Relaxed structures from a DFT study of these cases:
- the sublimation Zn4(dmae)4(Me)4(s) → Zn4(dmae)4(Me)4(g); molecular crystal, 2 formula units per primitive cell
- the sublimation 1/4 Zn4(dmae)4(Me)4(s) → ZnC5H13NO(g); molecular crystal, 2 formula units per primitive cell
- gaseous Zn4(dmae)4(Me)4 in the saturated vapor over solid Zn4(dmae)4(Me)4; molecular crystal, 2 formula units per primitive cell
- gaseous ZnC5H13NO in the saturated vapor over solid Zn4(dmae)4(Me)4; molecular crystal, 2 formula units per primitive cell
- gaseous ZnC5H13NO, the monomer of Zn4(dmae)4(Me)4; 2 formula units per primitive cell

They can include metastable forms, forms that only their symmetry keeps from distorting, and reference structures, such as a clean host or a free molecule. Many lattices were held, and may come from another functional.

The crystal (ZnC5H13NO), relaxed in rev-vdW-DF2 with the lattice free:
{"group": "P4_2/n", "origin": 2, "cell": {"a": 13.343, "c": 8.429}, "sites": [["C", "8g", 0.0089, 0.1972, 0.9582], ["C", "8g", 0.069, 0.15, 0.4224], ["C", "8g", 0.0927, 0.1195, 0.9576], ["C", "8g", 0.0956, 0.7027, 0.2158], ["C", "8g", 0.1047, 0.8828, 0.2301], ["H", "8g", 0.0121, 0.1971, 0.3631], ["H", "8g", 0.0414, 0.0721, 0.4205], ["H", "8g", 0.0418, 0.2712, 0.9837], ["H", "8g", 0.0426, 0.4394, 0.5505], ["H", "8g", 0.0448, 0.6386, 0.1998], ["H", "8g", 0.0469, 0.5621, 0.722], ["H", "8g", 0.047, 0.8201, 0.9479], ["H", "8g", 0.1139, 0.6677, 0.6441], ["H", "8g", 0.1228, 0.6355, 0.8509], ["H", "8g", 0.1239, 0.3679, 0.4269], ["H", "8g", 0.1288, 0.6989, 0.3355], ["H", "8g", 0.1375, 0.1534, 0.349], ["H", "8g", 0.1574, 0.6975, 0.1277], ["N", "8g", 0.0394, 0.7964, 0.1993], ["O", "8g", 0.1377, 0.3407, 0.6698], ["Zn", "8g", 0.0947, 0.1981, 0.6402]]}

A free molecule (20 C, 52 H, 4 N, 4 O and 4 Zn atoms), relaxed in rev-vdW-DF2:
84
pbc="F F F"
H 1.126 -1.169 -3.755
H -0.534 -1.447 -3.18
H 0.98 3.965 -0.239
H 2.071 2.809 0.56
H 1.521 -3.141 2.134
H 1.995 -1.471 2.52
H -3.627 0.345 1.861
H -3.531 0.109 0.1
H 4.265 -2.547 -2.045
H 3.193 -1.699 -3.185
H 3.379 -3.48 -3.301
H 1.576 -4.03 -0.099
H 3.35 -3.886 -0.276
H 2.419 -4.894 -1.434
H -0.148 3.7 -3.892
H 0.053 4.277 -2.22
H 1.354 4.571 -3.42
H 2.225 0.963 -3.585
H 1.093 1.805 -4.685
H 2.66 2.573 -4.261
H -2.085 -4.435 2.201
H -0.315 -4.364 2.021
H -1.036 -4.466 3.661
H -2.432 -1.031 3.429
H -3.306 -2.534 3.008
H -2.328 -2.464 4.512
H -2.032 3.282 3.736
H -2.93 1.786 3.384
H -3.697 3.376 3.06
H -1.369 4.098 0.256
H -1.137 4.615 1.953
H -2.75 4.785 1.183
H 0.887 -3.543 -3.157
H 0.154 -3.104 -1.579
H 2.856 3.474 -1.755
H 2.639 1.711 -1.503
H 0.319 -2.429 4.16
H -0.185 -0.903 3.361
H -4.062 2.498 0.751
H -2.607 2.296 -0.28
H 3.557 0.734 0.86
H 4.376 0.193 -0.624
H 4.299 -0.876 0.791
H -2.856 0.544 -2.341
H -2.629 2.261 -2.749
H -2.029 0.999 -3.842
H -2.435 -2.285 -1.667
H -2.088 -3.813 -0.824
H -3.453 -2.803 -0.31
H 1.734 1.008 3.148
H 0.341 1.36 4.197
H 1.183 2.68 3.361
O 0.709 -0.437 -1.845
O 0.708 -1.673 0.892
O 0.282 1.999 -0.142
O -1.699 0.112 1.095
C 0.523 -1.413 -2.851
C 1.351 2.915 -0.276
C 1.148 -2.092 2.168
C -3.022 0.59 0.958
C 3.32 -2.621 -2.601
C 2.399 -3.967 -0.824
C 0.581 3.85 -3.083
C 1.829 1.945 -3.879
C -1.16 -4.04 2.644
C -2.386 -2.128 3.456
C -2.741 2.812 3.04
C -1.841 4.15 1.247
C 0.898 -2.799 -2.33
C 2.107 2.671 -1.581
C 0.02 -1.971 3.191
C -3.024 2.099 0.72
C 3.727 -0.136 0.205
C -2.15 1.268 -2.779
C -2.413 -2.77 -0.677
C 0.836 1.638 3.251
N 2.21 -2.775 -1.655
N 1.175 2.559 -2.72
N -1.226 -2.575 2.681
N -2.159 2.792 1.694
Zn 2.026 -0.906 -0.417
Zn -0.416 1.228 -1.848
Zn -1.263 -1.781 0.577
Zn -0.347 1.458 1.688

A free molecule (20 C, 52 H, 4 N, 4 O and 4 Zn atoms), relaxed in rev-vdW-DF2:
84
pbc="F F F"
H -0.337 0.532 -4.042
H 0.105 1.891 -2.983
H 2.737 -3.04 0.017
H 1.002 -3.382 0.209
H -3.958 0.23 1.006
H -2.991 -1.193 1.456
H 1.558 2.278 3.019
H 1.883 2.684 1.318
H -3.574 -1.493 -3.716
H -1.99 -0.912 -4.286
H -3.476 -0.005 -4.723
H -4.005 1.113 -1.219
H -4.737 -0.34 -1.963
H -4.708 1.207 -2.874
H 4.089 -2.086 -1.446
H 4.043 -3.04 -2.966
H 4.262 -1.255 -3.011
H 2.05 -2.734 -4.495
H 0.769 -1.59 -3.956
H 2.369 -0.967 -4.456
H -3.148 3.819 2.078
H -3.946 2.416 1.327
H -4.177 2.733 3.078
H -0.648 1.868 3.855
H -1.261 3.517 3.528
H -2.186 2.421 4.609
H 2.459 -1.071 4.649
H 1.847 0.583 4.406
H 3.609 0.312 4.611
H 3.884 -1.392 1.321
H 3.629 -2.21 2.891
H 4.844 -0.894 2.76
H -2.307 1.977 -3.752
H -2.074 1.991 -1.972
H 1.868 -3.92 -2.11
H 0.491 -2.77 -2.059
H -3.408 0.378 3.399
H -1.68 0.035 3.055
H 3.846 1.564 2.463
H 3.263 0.744 0.977
H -1.492 -3.4 -0.291
H -1.89 -3.443 -2.025
H -3.142 -3.04 -0.834
H 2.627 2.401 -1.098
H 4.012 1.305 -1.314
H 3.037 1.794 -2.714
H -0.033 3.567 -1.074
H -1.691 4.033 -0.63
H -0.338 4.414 0.454
H 0.443 -3.169 3.094
H -1.102 -2.567 2.463
H -0.431 -1.896 3.968
O -0.136 0.059 -2.018
O -1.978 0.251 0.343
O 1.495 -1.362 0.062
O 0.619 1.053 1.614
C -0.508 0.97 -3.032
C 1.721 -2.71 -0.299
C -2.94 -0.095 1.32
C 1.728 1.834 2.011
C -2.977 -0.593 -3.924
C -4.146 0.567 -2.162
C 3.753 -2.079 -2.492
C 1.849 -1.791 -3.944
C -3.451 2.774 2.239
C -1.554 2.47 3.697
C 2.675 -0.102 4.177
C 3.851 -1.245 2.409
C -1.974 1.374 -2.879
C 1.555 -2.897 -1.806
C -2.584 0.53 2.668
C 3.003 0.993 2.017
C -2.076 -2.902 -1.082
C 2.982 1.514 -1.648
C -0.739 3.647 -0.231
C -0.168 -2.259 2.961
N -2.833 0.189 -2.693
N 2.303 -1.868 -2.554
N -2.262 1.962 2.519
N 2.793 -0.283 2.727
Zn -1.629 -0.989 -1.201
Zn 1.772 -0.017 -1.39
Zn -0.943 1.923 0.696
Zn 0.8 -0.918 1.895

A free molecule (5 C, 13 H, 1 N, 1 O and 1 Zn atoms), relaxed in rev-vdW-DF2:
21
pbc="F F F"
H 3.053 -0.12 -2.569
H 2.014 -1.503 -2.144
H 3.142 -0.835 -0.939
H -1.979 1.773 -0.682
H -1.267 3.02 0.363
H -0.942 -1.905 -0.694
H -1.825 -0.39 -1.029
H -2.18 -1.317 0.464
H 1.131 -0.518 1.953
H 0.748 -1.979 1.001
H -0.397 -1.406 2.257
H -1.757 0.857 1.603
H -0.053 1.411 1.684
O 0.052 2.141 -0.963
Zn 1.078 0.622 -1.133
C 2.459 -0.571 -1.762
C -1.06 2.041 -0.113
C -1.378 -1.006 -0.236
C 0.319 -1.083 1.474
C -0.832 1.02 1.01
N -0.326 -0.251 0.456
